Relaxed crystal structures

CuNiPdO4 (Imma), relaxed in r2SCAN:
{"group": "Imma", "cell": {"a": 5.733, "b": 5.965, "c": 8.561}, "sites": [["Cu", "4e", 0, 0.25, 0.6422], ["Ni", "4c", 0.25, 0.25, 0.25], ["Pd", "4a", 0, 0, 0], ["O", "8h", 0, 0.0297, 0.2355], ["O", "8i", 0.2373, 0.25, 0.0069]]}

CuNiPdO4 (Imma), relaxed in r2SCAN+U:
{"group": "Imma", "cell": {"a": 5.859, "b": 5.893, "c": 8.71}, "sites": [["Cu", "4e", 0, 0.25, 0.6455], ["Ni", "4c", 0.25, 0.25, 0.25], ["Pd", "4a", 0, 0, 0], ["O", "8h", 0, 0.0124, 0.2295], ["O", "8i", 0.233, 0.25, 0.0125]]}

UNiCuSi2 (I-4m2), relaxed in r2SCAN:
{"group": "I-4m2", "cell": {"a": 3.953, "c": 9.818}, "sites": [["U", "2a", 0, 0, 0], ["Ni", "2c", 0, 0.5, 0.25], ["Cu", "2d", 0, 0.5, 0.75], ["Si", "4e", 0, 0, 0.3781]]}

CuNiPdO4 (P4122), relaxed in r2SCAN:
{"group": "P4_122", "cell": {"a": 5.938, "c": 8.312}, "sites": [["Ni", "4a", 0, 0.2418, 0], ["Pd", "4b", 0.5, 0.243, 0], ["Cu", "4c", 0.2469, 0.2469, 0.375], ["O", "8d", 0.9836, 0.7524, 0.2635], ["O", "8d", 0.5256, 0.2463, 0.2423]]}
